Relaxed structures from a DFT study of the Σ43 (335)[1-10] symmetric tilt grain boundary in fluorite CoSi2

They can include metastable forms and reference structures, such as a clean host or a free molecule. Learned potentials proposed many of the starting structures, and made any amorphous part.

One form of the boundary (30 Co and 60 Si atoms), relaxed in r2SCAN:
90
Lattice="3.7587 0 0 -1.8793 12.3236 0 0 0 24.5774" pbc="T T T"
Si -0.285 2.051 0.189
Si -0.23 6.676 0.642
Co -0.257 8.976 0.9
Si -0.286 11.264 1.081
Si 1.461 3.503 1.401
Co 1.654 5.791 1.644
Si 1.641 8.076 1.883
Si 3.458 0.351 2.208
Co 3.285 2.64 2.403
Si -0.224 4.94 2.64
Si -0.155 9.507 3.099
Si 1.376 1.856 3.42
Co -0.25 11.875 3.411
Si 1.789 6.318 3.87
Co 1.795 8.598 4.158
Si 1.64 10.891 4.18
Si 2.981 3.281 4.544
Co -0.023 5.353 4.902
Si -0.088 7.657 5.097
Si 1.012 0.46 5.474
Co 1.033 2.782 5.711
Si 1.875 4.991 6.215
Si 1.683 9.513 6.192
Co 1.03 11.79 6.168
Si 2.83 1.711 6.656
Co 0.015 5.851 7.361
Si 0.096 8.15 7.477
Si 0.341 3.625 7.742
Si -1.534 11.309 8.035
Co 2.029 9.033 8.341
Si 1.956 6.708 8.463
Co 0.336 12.28 8.874
Si 2.262 2.232 8.994
Si 0.191 9.97 9.306
Si 0.186 5.391 9.672
Co 0.394 3.105 9.902
Si 0.333 0.772 10.043
Si 2.132 8.498 10.544
Co 2.084 6.206 10.687
Si 2.225 3.936 10.98
Si 0.294 11.714 11.216
Co 0.267 9.417 11.497
Si 0.218 7.094 11.697
Si 0.274 2.525 12.142
Co 0.282 0.234 12.28
Si 2.164 10.273 12.478
Si 2.109 5.648 12.931
Co 2.136 3.347 13.188
Si 2.165 1.059 13.37
Si 0.419 8.821 13.689
Co 0.225 6.533 13.933
Si 0.239 4.248 14.172
Si -1.579 11.973 14.496
Co -1.406 9.684 14.691
Si 2.103 7.384 14.929
Si 2.035 2.817 15.388
Co 2.13 0.449 15.7
Si 0.504 10.467 15.708
Si 0.09 6.006 16.158
Co 0.084 3.726 16.447
Si 0.239 1.432 16.469
Si -1.101 9.043 16.832
Co 1.902 6.971 17.191
Si 1.968 4.667 17.386
Si 0.868 11.864 17.762
Co 0.847 9.542 18
Co 0.849 0.534 18.457
Si 0.197 2.811 18.481
Si 0.004 7.333 18.504
Si -0.951 10.613 18.945
Co 1.865 6.472 19.65
Si 1.783 4.174 19.766
Si 1.538 8.699 20.03
Si 3.413 1.015 20.324
Co -0.15 3.291 20.63
Si -0.076 5.616 20.752
Co 1.543 0.044 21.162
Si -0.382 10.091 21.283
Si 1.689 2.354 21.594
Si 1.693 6.932 21.961
Co 1.486 9.218 22.191
Si 1.546 11.551 22.331
Si -0.253 3.826 22.832
Co -0.205 6.118 22.976
Si -0.345 8.388 23.269
Si 1.585 0.609 23.504
Co 1.613 2.906 23.785
Si 1.662 5.23 23.986
Si 1.605 9.798 24.431
Co 1.597 12.09 24.569

One form of the boundary (60 Co and 120 Si atoms), relaxed in r2SCAN:
180
Lattice="7.5173 0 0 -1.8793 12.3236 0 0 0 24.5074" pbc="T T T"
Si -0.899 9.127 0.012
Si 2.845 9.124 0.02
Si 4.738 1.339 0.266
Si 0.985 1.36 0.274
Co 4.757 3.634 0.497
Co 1.003 3.671 0.548
Si 4.75 5.922 0.747
Si 0.975 5.964 0.885
Si 0.979 10.514 1.198
Si 4.735 10.534 1.23
Co 2.86 0.483 1.306
Co 6.623 0.515 1.327
Si 2.879 2.768 1.492
Si 6.633 2.795 1.526
Si -0.888 7.387 2.026
Si 2.805 7.397 2.025
Co -0.894 9.674 2.277
Co 2.85 9.673 2.285
Si -0.898 11.967 2.366
Si 2.865 11.968 2.362
Si 4.739 4.211 2.701
Si 0.979 4.24 2.764
Co 4.693 6.526 2.935
Co 0.964 6.58 3.215
Si 4.74 8.826 3.241
Si 0.978 8.852 3.315
Si 2.873 0.981 3.517
Si 6.625 1.019 3.53
Co 2.871 3.289 3.731
Co 6.608 3.362 3.792
Si 2.897 5.556 3.924
Si 6.545 5.653 3.929
Si -0.868 10.148 4.494
Si 2.895 10.129 4.519
Si 0.999 2.437 4.607
Si 4.759 2.405 4.602
Co 4.757 0.147 4.658
Co 0.976 0.178 4.663
Si 4.6 7.137 5.088
Si 1.639 7.195 5.342
Si 0.978 11.587 5.5
Si 4.745 11.56 5.513
Co -0.594 7.141 5.716
Co 1.017 9.335 5.692
Co 4.851 9.286 5.662
Si 2.941 3.366 5.956
Si 6.734 3.421 6.025
Co 3.162 5.671 6.192
Si 5.436 5.594 6.62
Si 0.929 1.23 6.832
Si 4.694 1.275 6.821
Si 0.757 5.527 6.764
Co -0.908 11.118 6.831
Co 2.835 11.144 6.837
Si 2.879 8.877 7.17
Si -0.927 8.842 7.251
Co 6.577 2.05 7.907
Co 2.794 2.097 7.877
Si 2.739 4.372 8.069
Si 0.931 12.116 8.057
Si 4.689 12.085 8.066
Si 6.559 4.247 8.22
Si 4.621 7.538 8.609
Co 4.654 5.321 8.747
Si 0.83 7.428 8.705
Si 4.648 2.888 9.013
Co 0.87 5.204 8.98
Si 0.942 2.845 9.066
Si -0.962 10.678 9.186
Si 2.786 10.663 9.174
Co 2.717 8.367 9.42
Co -1.023 8.396 9.48
Si 2.786 6.096 9.909
Si 6.503 6.122 9.932
Si 2.789 1.485 10.173
Si 6.55 1.468 10.185
Co 0.914 11.522 10.234
Co 4.661 11.492 10.25
Si 0.876 9.257 10.54
Si 4.615 9.227 10.566
Si 4.653 4.646 11.027
Co 4.665 2.35 11.206
Si 0.905 4.613 11.155
Si 0.902 0.012 11.329
Si 4.67 0.037 11.32
Co 0.913 2.313 11.254
Si -1.008 7.828 11.776
Si 2.765 7.825 11.757
Co 2.815 5.518 12.089
Co 6.5 5.508 12.081
Si 2.793 3.2 12.274
Si 6.537 3.197 12.266
Si 0.9 10.985 12.519
Si 4.653 10.964 12.528
Co 0.881 8.69 12.751
Co 4.635 8.652 12.801
Si 0.888 6.401 13.001
Si 4.663 6.359 13.139
Si 0.903 1.79 13.484
Si 4.659 1.81 13.452
Co -0.985 11.809 13.58
Co 2.778 11.841 13.56
Si 2.759 9.556 13.746
Si -0.995 9.529 13.78
Si 2.833 4.926 14.279
Si 6.526 4.937 14.28
Co 6.532 2.65 14.531
Co 2.788 2.65 14.539
Si 2.773 0.356 14.616
Si 6.536 0.356 14.62
Si 0.899 8.112 14.954
Si 4.659 8.084 15.018
Co 0.945 5.798 15.189
Si 0.898 3.497 15.495
Co 4.674 5.744 15.468
Si 4.66 3.471 15.569
Si -0.987 11.304 15.783
Si 2.765 11.342 15.771
Co -0.97 8.961 16.046
Co 2.767 9.035 15.985
Si -0.907 6.67 16.182
Si 2.741 6.767 16.178
Si 6.506 2.176 16.747
Si 2.743 2.194 16.772
Si 0.879 9.919 16.855
Si 4.639 9.887 16.86
Co 4.662 12.146 16.916
Co 0.881 12.176 16.911
Si 1.038 5.187 17.341
Si 3.999 5.128 17.596
Si 4.66 0.737 17.754
Si 0.893 0.763 17.767
Co 0.787 3.038 17.915
Co 4.621 2.989 17.946
Co 6.232 5.182 17.969
Si 2.697 8.958 18.21
Si -1.096 8.903 18.279
Co 2.476 6.652 18.446
Si 0.202 6.729 18.873
Si 4.881 6.797 19.017
Co 2.803 1.179 19.09
Co 6.546 1.205 19.084
Si 0.944 11.049 19.075
Si 4.709 11.094 19.086
Si 2.759 3.446 19.423
Si 6.565 3.482 19.504
Co 2.844 10.227 20.131
Co -0.939 10.274 20.161
Si 0.949 0.238 20.32
Si 4.707 0.208 20.311
Si 2.899 7.951 20.323
Si -0.921 8.076 20.474
Si 1.017 4.785 20.863
Si 4.808 4.896 20.959
Co 0.984 7.003 21
Co 4.768 7.12 21.234
Si 0.99 9.436 21.267
Si 4.696 9.478 21.32
Si 6.6 1.646 21.44
Si 2.852 1.66 21.428
Co 6.661 3.927 21.734
Co 2.921 3.957 21.674
Si -0.865 6.201 22.186
Si 2.852 6.227 22.163
Si 2.849 10.839 22.426
Si -0.912 10.856 22.439
Co 0.977 0.832 22.504
Co 4.724 0.802 22.487
Si 1.023 3.097 22.819
Si 4.762 3.067 22.794
Si 0.985 7.678 23.281
Si 4.733 7.711 23.409
Co 0.973 9.974 23.46
Co 4.725 10.011 23.508
Si 0.968 12.287 23.574
Si 4.736 12.312 23.582
Si 2.873 4.499 24.01
Si 6.646 4.496 24.03
Co -0.862 6.815 24.335
Co 2.823 6.806 24.342

One form of the boundary (62 Co and 124 Si atoms), relaxed in r2SCAN:
186
Lattice="7.5173 0 0 1.8793 12.3236 0 0 0 25.4446" pbc="T T T"
Si 4.687 3.833 0.341
Si 0.932 3.836 0.406
Co 0.94 6.162 0.583
Co 4.698 6.162 0.583
Si 4.709 8.49 0.826
Si 8.465 8.488 0.761
Si 2.815 0.69 1.183
Si 6.575 0.676 1.184
Co 2.826 2.985 1.409
Co 6.549 2.967 1.397
Si 6.574 5.246 1.502
Si 2.82 5.265 1.549
Si 2.855 9.942 1.974
Si 6.576 9.931 1.979
Co 2.821 12.2 2.269
Co 6.572 12.187 2.268
Si 4.686 2.137 2.484
Si 0.93 2.152 2.471
Si 8.463 6.716 2.734
Si 4.686 6.723 2.756
Co 8.502 9.061 2.994
Co 4.705 9.075 3.184
Si 4.696 11.394 3.316
Si 8.456 11.388 3.313
Si 2.805 3.548 3.645
Si 6.564 3.515 3.637
Co 6.574 5.811 3.676
Co 2.806 5.873 3.747
Si 6.639 8.069 3.737
Si 2.772 8.137 3.91
Si 0.926 0.41 4.533
Si 4.677 0.402 4.537
Co 0.938 2.727 4.78
Co 4.679 2.721 4.759
Si 0.906 5.014 4.777
Si 4.684 4.99 4.756
Si 8.54 9.679 5.196
Si 4.126 9.68 5.324
Co 4.685 11.834 5.615
Co 8.437 11.897 5.627
Si 2.811 1.838 5.711
Si 6.559 1.88 5.707
Si 6.475 6.524 5.71
Co 6.268 9.06 5.67
Si 2.745 6.453 5.813
Si 0.865 3.443 6.945
Si 4.675 3.394 6.945
Co 4.68 5.762 6.945
Co 8.315 5.857 6.945
Si 4.769 7.987 6.945
Si 7.926 8.13 6.945
Co 2.599 8.727 6.945
Si 2.765 11.171 6.945
Si 6.577 11.152 6.945
Si 2.745 6.453 8.077
Si 2.811 1.838 8.178
Si 6.559 1.88 8.182
Si 6.475 6.524 8.179
Co 6.268 9.06 8.219
Co 4.685 11.834 8.274
Co 8.437 11.897 8.262
Si 4.126 9.68 8.566
Si 8.54 9.679 8.693
Co 0.938 2.727 9.109
Co 4.679 2.721 9.13
Si 0.906 5.014 9.112
Si 4.684 4.99 9.134
Si 0.926 0.41 9.356
Si 4.677 0.402 9.353
Si 2.772 8.137 9.979
Co 2.806 5.873 10.142
Si 2.805 3.548 10.245
Co 6.574 5.811 10.213
Si 6.639 8.069 10.152
Si 6.564 3.515 10.252
Si 4.696 11.394 10.573
Si 8.456 11.388 10.576
Co 4.705 9.075 10.705
Co 8.502 9.061 10.896
Si 4.686 6.723 11.134
Si 8.463 6.716 11.155
Si 4.686 2.137 11.405
Si 0.93 2.152 11.419
Co 2.821 12.2 11.62
Co 6.572 12.187 11.622
Si 2.855 9.942 11.915
Si 6.576 9.931 11.91
Si 2.82 5.265 12.34
Si 6.574 5.246 12.388
Co 2.826 2.985 12.48
Co 6.549 2.967 12.493
Si 2.815 0.69 12.707
Si 6.575 0.676 12.705
Si 4.709 8.49 13.064
Si 8.465 8.488 13.129
Co 0.94 6.162 13.306
Co 4.698 6.162 13.306
Si 0.932 3.836 13.483
Si 4.687 3.833 13.548
Si 2.821 11.647 13.906
Si 6.581 11.634 13.905
Co 6.571 9.338 14.131
Co 2.848 9.357 14.119
Si 2.823 7.077 14.224
Si 6.577 7.059 14.272
Si 2.821 2.393 14.702
Si 6.542 2.382 14.696
Co 2.825 0.137 14.99
Co 6.576 0.123 14.992
Si 4.71 10.186 15.206
Si 8.466 10.171 15.193
Si 0.934 5.608 15.457
Si 4.711 5.6 15.478
Co 0.895 3.262 15.716
Co 4.692 3.249 15.907
Si 0.941 0.935 16.035
Si 4.701 0.93 16.038
Co 2.823 6.513 16.398
Si 2.832 8.809 16.36
Si 6.592 8.775 16.367
Si 2.757 4.254 16.46
Co 6.591 6.451 16.469
Si 6.625 4.186 16.632
Si 4.72 11.921 17.259
Si 8.47 11.914 17.256
Si 4.713 7.334 17.478
Si 8.491 7.309 17.5
Co 4.718 9.602 17.481
Co 8.459 9.597 17.502
Si 0.856 2.644 17.919
Si 5.27 2.644 18.046
Co 0.96 0.427 18.349
Co 4.711 0.489 18.337
Co 3.129 3.263 18.393
Si 2.922 5.799 18.432
Si 2.837 10.443 18.429
Si 6.585 10.486 18.433
Si 6.652 5.871 18.535
Si 2.82 1.172 19.667
Si 6.631 1.153 19.667
Co 6.798 3.597 19.667
Si 1.471 4.194 19.667
Si 4.628 4.337 19.667
Co 1.082 6.467 19.667
Co 4.717 6.562 19.667
Si 4.722 8.93 19.667
Si 8.532 8.88 19.667
Si 6.652 5.871 20.799
Co 3.129 3.263 20.941
Si 2.922 5.799 20.902
Si 2.837 10.443 20.904
Si 6.585 10.486 20.901
Co 0.96 0.427 20.985
Co 4.711 0.489 20.997
Si 5.27 2.644 21.288
Si 0.856 2.644 21.415
Si 8.491 7.309 21.834
Co 8.459 9.597 21.831
Si 4.713 7.334 21.856
Co 4.718 9.602 21.853
Si 4.72 11.921 22.075
Si 8.47 11.914 22.078
Si 6.625 4.186 22.702
Si 2.757 4.254 22.874
Co 2.823 6.513 22.936
Co 6.591 6.451 22.864
Si 2.832 8.809 22.974
Si 6.592 8.775 22.967
Si 0.941 0.935 23.298
Si 4.701 0.93 23.296
Co 4.692 3.249 23.427
Co 0.895 3.262 23.618
Si 0.934 5.608 23.877
Si 4.711 5.6 23.856
Si 4.71 10.186 24.127
Si 8.466 10.171 24.141
Co 2.825 0.137 24.344
Co 6.576 0.123 24.342
Si 2.821 2.393 24.632
Si 6.542 2.382 24.638
Si 2.823 7.077 25.11
Si 6.577 7.059 25.062
Co 6.571 9.338 25.203
Co 2.848 9.357 25.215
Si 2.821 11.647 25.428
Si 6.581 11.634 25.429

One form of the boundary (30 Co and 60 Si atoms), relaxed in r2SCAN:
90
Lattice="3.7587 0 0 -1.8793 12.3236 0 0 0 24.7432" pbc="T T T"
Co -1.409 9.243 0.014
Si -1.323 11.536 0.21
Si 0.543 3.81 0.625
Co 0.375 6.095 0.862
Si 0.443 8.386 1.044
Si 2.468 0.636 1.405
Co 2.468 2.939 1.599
Si 2.249 5.243 1.873
Si 2.247 9.8 2.236
Co -1.286 12.111 2.465
Si 0.617 2.078 2.611
Si 0.234 6.616 3.101
Co 0.287 8.926 3.31
Si 0.596 11.263 3.456
Si 2.669 3.517 3.745
Co 2.013 5.662 4.161
Si 2.162 8.019 4.226
Si 0.855 0.481 4.655
Co 0.822 2.899 4.848
Si 0.057 5.109 5.436
Si 0.429 9.662 5.411
Co 0.889 11.913 5.647
Si 2.755 1.882 5.734
Si 1.816 8.044 6.666
Co 1.829 5.751 6.753
Si 1.369 3.5 6.989
Si -0.883 11.271 6.964
Co -0.118 9.06 7.552
Si -0.085 6.643 7.745
Si 3.102 1.858 8.175
Co 1.073 11.824 8.239
Si 1.729 9.679 8.655
Si 1.535 5.101 8.944
Co 1.227 2.764 9.09
Si 1.173 0.454 9.299
Si -0.322 8.24 9.789
Co -0.346 5.949 9.935
Si 3.186 3.639 10.164
Si 1.31 11.405 10.527
Co 1.528 9.101 10.801
Si 1.529 6.798 10.995
Si 1.383 2.224 11.356
Co -0.565 12.257 11.538
Si -0.397 9.971 11.775
Si -0.383 5.375 12.19
Co -0.47 3.081 12.386
Si 3.202 0.787 12.581
Si 1.336 8.514 12.996
Co 1.504 6.229 13.233
Si 1.436 3.938 13.416
Si -0.589 11.688 13.777
Co -0.589 9.385 13.971
Si -0.37 7.081 14.245
Si -0.367 2.523 14.608
Co 3.165 0.213 14.837
Si 1.262 10.246 14.983
Si 1.646 5.708 15.473
Co 1.592 3.397 15.682
Si 1.284 1.06 15.827
Si -0.789 8.807 16.117
Co -0.134 6.661 16.532
Si -0.283 4.304 16.597
Si 1.024 11.842 17.027
Co 1.057 9.425 17.22
Si 1.45 2.662 17.782
Si 1.822 7.215 17.807
Co 0.99 0.411 18.018
Si -0.876 10.442 18.105
Si 0.064 4.28 19.038
Co 0.051 6.573 19.125
Si 2.762 1.053 19.336
Si 0.51 8.824 19.361
Co 1.997 3.263 19.924
Si 1.964 5.681 20.116
Si -1.223 10.466 20.546
Co 0.806 0.499 20.611
Si 0.15 2.645 21.026
Si 0.344 7.222 21.316
Co 0.652 9.559 21.462
Si 0.706 11.87 21.671
Si 2.202 4.084 22.161
Co 2.225 6.375 22.306
Si -1.307 8.685 22.535
Si 0.57 0.919 22.899
Co 0.351 3.223 23.172
Si 0.351 5.526 23.367
Si 0.496 10.099 23.727
Co 2.444 0.067 23.91
Si 2.276 2.352 24.147
Si 2.262 6.949 24.562

One form of the boundary (30 Co and 60 Si atoms), relaxed in r2SCAN:
90
Lattice="3.7587 0 0 -1.8793 12.3236 0 0 0 24.5749" pbc="T T T"
Si 0.654 7.225 0.29
Co 0.683 9.513 0.471
Si 0.71 11.814 0.729
Si 2.535 4.115 1.182
Co 2.536 6.4 1.38
Si -1.213 8.692 1.518
Si 0.723 0.936 1.963
Co 0.674 3.26 2.163
Si 0.645 5.557 2.445
Si 0.595 10.102 2.68
Co 2.615 0.048 2.973
Si 2.567 2.34 3.116
Si 2.486 6.938 3.618
Co -1.332 9.271 3.758
Si -1.125 11.557 3.988
Si 0.749 3.813 4.354
Si 0.558 8.399 4.665
Co 0.603 6.123 4.789
Si 2.743 0.549 5.197
Co 2.67 2.874 5.318
Si 2.473 5.15 5.626
Si -1.278 9.79 5.919
Si 0.844 1.992 6.181
Co -0.954 12.017 6.301
Si -0.009 7.869 7.001
Si 0.943 11.151 7.442
Si 3.015 3.35 7.467
Co -0.088 5.626 7.493
Co 1.788 8.941 7.947
Si 1.809 6.62 8.186
Si 1.028 1.489 8.56
Co -0.918 11.509 8.757
Si -0.16 9.439 9.116
Co 2.902 2.431 9.499
Si -0.701 4.725 9.48
Si 2.908 0.151 9.789
Co 1.19 5.708 10.247
Si 1.442 8.013 10.241
Si 1.095 3.34 10.559
Si -0.716 11.097 11.019
Co -0.467 8.797 11.256
Si -0.639 6.508 11.452
Si 3.057 1.91 11.775
Co 1.165 11.948 12.015
Si 1.358 9.661 12.258
Si 1.225 5.098 12.578
Co 1.196 2.81 12.759
Si 1.169 0.51 13.016
Si -0.655 8.208 13.47
Co -0.657 5.923 13.668
Si 3.093 3.632 13.806
Si 1.157 11.387 14.25
Co 1.206 9.063 14.451
Si 1.234 6.766 14.733
Si 1.284 2.222 14.967
Co -0.735 12.275 15.26
Si -0.687 9.983 15.403
Si -0.606 5.386 15.906
Co 3.212 3.052 16.046
Si 3.005 0.766 16.275
Si 1.13 8.511 16.642
Si 1.321 3.925 16.952
Co 1.276 6.201 17.076
Si -0.864 11.775 17.484
Co -0.79 9.449 17.605
Si -0.594 7.173 17.913
Si 3.157 2.534 18.206
Si 1.036 10.332 18.469
Co 2.833 0.306 18.588
Si 1.888 4.454 19.288
Si 0.936 1.172 19.73
Co 1.968 6.698 19.78
Si -1.136 8.974 19.754
Co 0.091 3.382 20.235
Si 0.07 5.704 20.473
Si 0.852 10.835 20.847
Co 2.798 0.815 21.044
Si 2.039 2.885 21.403
Si 2.58 7.598 21.767
Co -1.023 9.893 21.787
Si -1.029 12.172 22.076
Si 0.437 4.31 22.528
Co 0.69 6.615 22.535
Si 0.785 8.984 22.846
Si 2.595 1.226 23.306
Co 2.346 3.526 23.544
Si 2.518 5.815 23.739
Si -1.178 10.414 24.062
Co 0.715 0.375 24.302
Si 0.522 2.663 24.546

One form of the boundary (62 Co and 124 Si atoms), relaxed in r2SCAN:
186
Lattice="7.5173 0 0 -1.8793 12.3236 0 0 0 25.3989" pbc="T T T"
Si 0.002 10.061 0.233
Si 3.758 10.054 0.229
Si 1.882 2.421 0.721
Si 5.636 2.414 0.722
Co 1.882 4.69 1.039
Co 5.637 4.679 1.005
Si 1.88 6.985 1.027
Si 5.638 6.976 1.05
Si 1.879 11.539 1.477
Si 5.64 11.548 1.472
Co 0.004 1.557 1.679
Co 3.756 1.552 1.681
Si 0.002 3.847 2.024
Si 3.757 3.843 2.024
Si 3.773 8.326 2.247
Si -0.013 8.324 2.253
Co -0.007 10.618 2.428
Co 3.766 10.619 2.423
Si 1.88 0.592 2.589
Si 5.638 0.596 2.586
Si 5.637 5.156 3.218
Si 1.88 5.174 3.297
Co 1.881 7.463 3.287
Co 5.637 7.424 3.37
Si 1.88 9.764 3.426
Si 5.639 9.756 3.44
Si 0.012 2.146 3.859
Si 3.747 2.142 3.861
Si 0.062 6.706 4.434
Si 3.697 6.705 4.434
Co -0.002 4.393 4.547
Co 3.762 4.392 4.548
Si 0 11.171 4.612
Si 3.758 11.165 4.608
Co 1.881 1.221 4.748
Co 5.636 1.22 4.742
Si 5.639 3.432 5.324
Si 1.88 3.49 5.354
Co 5.638 5.825 5.498
Si 1.879 8.058 5.542
Si 0.001 0.296 5.586
Si 3.757 0.276 5.589
Si 5.636 8.14 5.565
Co 1.881 10.355 5.602
Co 5.636 10.389 5.619
Si 1.882 1.512 6.83
Si 5.635 1.489 6.832
Co -0.035 7.214 6.782
Co 3.793 7.209 6.783
Si 3.746 9.548 6.82
Si 0.013 9.552 6.818
Si -0.18 4.872 6.925
Si 3.938 4.871 6.928
Si -0.001 0.141 8.001
Si 3.759 0.134 8.007
Si 1.88 7.926 8.103
Co 1.88 10.228 8.078
Co 5.637 10.24 8.071
Si 5.637 7.955 8.165
Si 1.88 3.346 8.411
Si 5.638 3.336 8.423
Co 1.879 1.054 8.883
Co 5.638 1.06 8.888
Si 0.001 11.033 9.058
Si 3.758 11.036 9.06
Co -0.002 4.258 9.181
Co 3.762 4.255 9.188
Si 0 6.555 9.154
Si 3.757 6.553 9.155
Si 0.005 1.975 9.794
Si 3.754 1.972 9.796
Si 1.879 9.626 10.231
Si 5.637 9.625 10.229
Co 1.881 7.32 10.313
Co 5.635 7.32 10.34
Si 1.878 5.059 10.399
Si 5.639 5.062 10.414
Si 1.879 0.455 11.058
Si 5.637 0.453 11.059
Co -0.002 10.481 11.244
Co 3.759 10.477 11.244
Si 0.003 8.175 11.396
Si 3.755 8.172 11.411
Si 0 3.7 11.619
Si 3.758 3.7 11.629
Co 0.001 1.401 11.98
Co 3.757 1.398 11.98
Si 1.88 11.398 12.187
Si 5.637 11.402 12.187
Si 1.88 6.828 12.591
Si 5.636 6.824 12.603
Co 1.872 4.535 12.65
Co 5.645 4.527 12.66
Si 1.88 2.269 12.929
Si 5.636 2.262 12.932
Si 0.002 9.91 13.422
Si 3.756 9.903 13.421
Si 0 5.348 13.75
Si 3.758 5.339 13.727
Co 0.001 7.644 13.705
Co 3.756 7.634 13.738
Si -0.002 0.775 14.171
Si 3.759 0.785 14.176
Co 1.882 10.772 14.38
Co 5.634 10.766 14.378
Si 1.881 8.48 14.723
Si 5.636 8.476 14.724
Si 1.865 3.998 14.947
Si 5.651 3.999 14.953
Co 1.872 1.704 15.123
Co 5.645 1.706 15.127
Si 0 11.728 15.286
Si 3.758 11.731 15.288
Si 0.001 7.168 15.918
Co 3.757 4.86 15.987
Si 3.758 7.15 15.996
Si -0.001 2.568 16.139
Si 3.758 2.559 16.126
Co 0.001 4.9 16.069
Si 1.891 10.181 16.561
Si 5.626 10.177 16.559
Si 1.941 5.618 17.133
Si 5.576 5.618 17.134
Co 1.876 7.932 17.247
Co 5.64 7.93 17.247
Si 1.88 1.158 17.308
Si 5.638 1.153 17.312
Co 0.002 11.103 17.442
Co 3.757 11.102 17.447
Si -0.001 8.892 18.023
Si 3.758 8.834 18.054
Si 3.759 4.266 18.241
Co 0 6.499 18.198
Co 0.002 1.935 18.319
Co 3.757 1.969 18.301
Si 0.002 4.183 18.264
Si 1.881 12.048 18.289
Si 5.637 12.027 18.286
Si 1.892 2.775 19.519
Si 5.625 2.771 19.517
Co 1.845 5.114 19.482
Co 5.673 5.109 19.481
Si 0.003 10.835 19.531
Si 3.756 10.812 19.529
Si 1.7 7.452 19.627
Si 5.818 7.451 19.624
Si 1.879 12.19 20.706
Si 5.639 12.182 20.7
Co 0.001 2.084 20.771
Co 3.758 2.095 20.777
Si 3.758 4.397 20.803
Si 0.001 4.369 20.865
Si 0 8.988 21.122
Si 3.758 8.978 21.111
Co 0 11.263 21.588
Co 3.759 11.27 21.582
Si 1.88 1.288 21.759
Si 5.637 1.291 21.757
Si 1.881 5.77 21.854
Si 5.638 5.769 21.854
Co 1.876 8.068 21.888
Co 5.64 8.066 21.88
Si 5.633 10.349 22.493
Si 1.884 10.351 22.495
Si 0.001 2.699 22.928
Si 3.759 2.698 22.931
Co 0.003 5.004 23.039
Co 3.757 5.003 23.012
Si -0.001 7.261 23.113
Si 3.76 7.265 23.099
Si 0.001 11.87 23.758
Si 3.759 11.869 23.758
Co 1.879 1.847 23.943
Co 5.64 1.843 23.943
Si 5.635 4.149 24.096
Si 1.883 4.151 24.11
Si 1.88 8.624 24.328
Si 5.638 8.623 24.318
Co 1.881 10.925 24.679
Co 5.637 10.923 24.68
Si 0.001 0.921 24.886
Si 3.758 0.925 24.886
Si 0.002 5.499 25.302
Si 3.758 5.495 25.29
Co 3.766 7.788 25.35
Co -0.007 7.797 25.359
